Relaxed structures: PbZr0.25Ti0.75O3/SrSnO3 on SrSnO3(001)

Each layer is strained to the substrate's lattice, and an alloy is one ordered cell. In a superlattice, the layers' middles were held while the interfaces relaxed.

Bulk PbZr0.25Ti0.75O3, strained in its (001) plane, started from a⁻a⁻c⁻ tilts (PbZr0.25Ti0.75O3), relaxed in r2SCAN:
{"group": "P-1", "cell": {"a": 5.723, "b": 5.723, "c": 7.87, "alpha": 90.0, "beta": 90.17, "gamma": 90.0}, "sites": [["O", "2i", 0.0461, 0, 0.2606], ["O", "2i", 0.25, 0.7495, 0.5248], ["O", "2i", 0.2502, 0.2502, 0.5248], ["O", "2i", 0.2586, 0.2579, 0.9727], ["O", "2i", 0.2586, 0.7422, 0.9727], ["O", "2i", 0.4583, 0.4997, 0.2536], ["Pb", "2i", 0.0151, 0.4998, 0.7426], ["Pb", "2i", 0.4936, 0.9994, 0.743], ["Ti", "1b", 0, 0, 0.5], ["Ti", "1e", 0.5, 0.5, 0], ["Ti", "1h", 0.5, 0.5, 0.5], ["Zr", "1a", 0, 0, 0]]}

A superlattice of the two layers (72 O, 11 Pb, 13 Sn, 13 Sr, 8 Ti and 3 Zr atoms), relaxed in r2SCAN:
120
Lattice="5.723 0 0 0 5.723 0 -0.0651 -0.0001 47.9312" pbc="T T T"
O 4.048 1.22 0.137
O 4.511 4.055 0.141
O 2.622 2.712 2.03
O 0.206 5.576 2.046
Pb 2.873 0.255 2.055
Pb 5.702 3.107 2.052
O 4.275 1.329 3.801
O 4.28 4.183 3.786
Ti 5.711 0.168 3.935
Ti 2.861 3.03 3.963
O 1.409 1.335 4.117
O 1.432 4.189 4.114
O 5.473 5.573 5.817
Pb 2.825 0.247 5.874
O 3.077 2.751 5.889
Pb 0.037 3.066 5.865
O 1.456 1.477 7.653
O 1.458 4.249 7.654
Zr 5.699 0 7.869
Ti 2.838 2.861 7.869
O 4.217 1.474 8.085
O 4.22 4.246 8.086
O 0.235 0.001 9.92
Pb 2.869 0.001 9.892
O 2.592 2.861 9.865
Pb 5.607 2.862 9.895
O 4.257 1.433 11.608
O 4.256 4.291 11.607
Ti 5.688 0 11.804
Ti 2.826 2.861 11.804
O 1.396 1.432 12
O 1.395 4.29 11.999
Pb 0.045 2.861 13.713
O 3.06 2.862 13.742
Pb 2.783 5.722 13.716
O 5.417 5.722 13.687
O 1.431 1.442 15.538
O 1.428 4.211 15.538
Zr 5.673 0.052 15.748
Ti 2.837 2.924 15.713
O 4.148 1.403 15.912
O 4.243 4.169 15.906
O 2.599 2.746 17.74
Pb 2.819 0.319 17.751
Pb 5.644 3.111 17.779
O 0.146 5.563 17.814
O 4.217 1.315 19.545
O 4.241 4.185 19.552
Ti 5.664 0.176 19.719
Ti 2.8 3.034 19.681
O 1.339 1.362 19.845
O 1.434 4.247 19.882
Sr 2.804 0.133 21.594
O 3.076 2.771 21.607
Pb 5.649 3.046 21.615
O 5.386 5.593 21.62
O 1.166 1.622 23.423
O 1.606 4.508 23.409
Sn 2.797 2.847 23.649
Sn 5.675 5.714 23.661
O 4.021 1.203 23.894
O 4.442 4.076 23.906
O 0.304 0.061 25.684
Sr 5.639 2.701 25.678
O 2.44 2.927 25.678
Sr 2.827 5.565 25.675
O 4.039 1.234 27.421
O 4.424 4.094 27.423
Sn 2.803 2.855 27.705
Sn 5.659 5.716 27.708
O 1.178 1.615 27.981
O 1.56 4.475 27.983
Sr 2.766 0.149 29.729
O 3.18 2.782 29.728
Sr -0.032 3.009 29.728
O 5.277 5.644 29.729
O 1.179 1.616 31.466
O 1.553 4.477 31.466
Sn 5.658 0 31.752
Sn 2.796 2.861 31.752
O 4.04 1.246 32.038
O 4.414 4.107 32.038
O 0.319 0.076 33.775
Sr 5.627 2.71 33.775
O 2.412 2.938 33.775
Sr 2.828 5.572 33.775
O 4.04 1.246 35.511
O 4.414 4.107 35.511
Sn 5.658 0 35.797
Sn 2.796 2.861 35.797
O 1.179 1.616 36.083
O 1.553 4.477 36.083
Sr 2.765 0.151 37.819
O 3.181 2.785 37.819
Sr -0.034 3.013 37.819
O 5.274 5.647 37.819
O 1.185 1.612 39.537
O 1.547 4.473 39.537
Sn 5.659 0.002 39.825
Sn 2.796 2.863 39.828
O 4.046 1.253 40.113
O 4.409 4.115 40.113
O 0.332 0.081 41.83
Sr 5.628 2.713 41.835
O 2.403 2.944 41.835
Sr 2.829 5.574 41.835
O 4.045 1.253 43.553
O 4.411 4.115 43.555
Sn 5.66 0.004 43.833
Sn 2.798 2.865 43.846
O 1.186 1.613 44.13
O 1.548 4.476 44.132
O 5.307 5.667 45.842
Sr 2.778 0.156 45.852
O 3.18 2.795 45.85
Sr -0.03 3.021 45.851
O 1.216 1.614 47.617
O 1.541 4.454 47.616
Zr -0.062 0.047 47.876
Sn 2.8 2.897 47.885
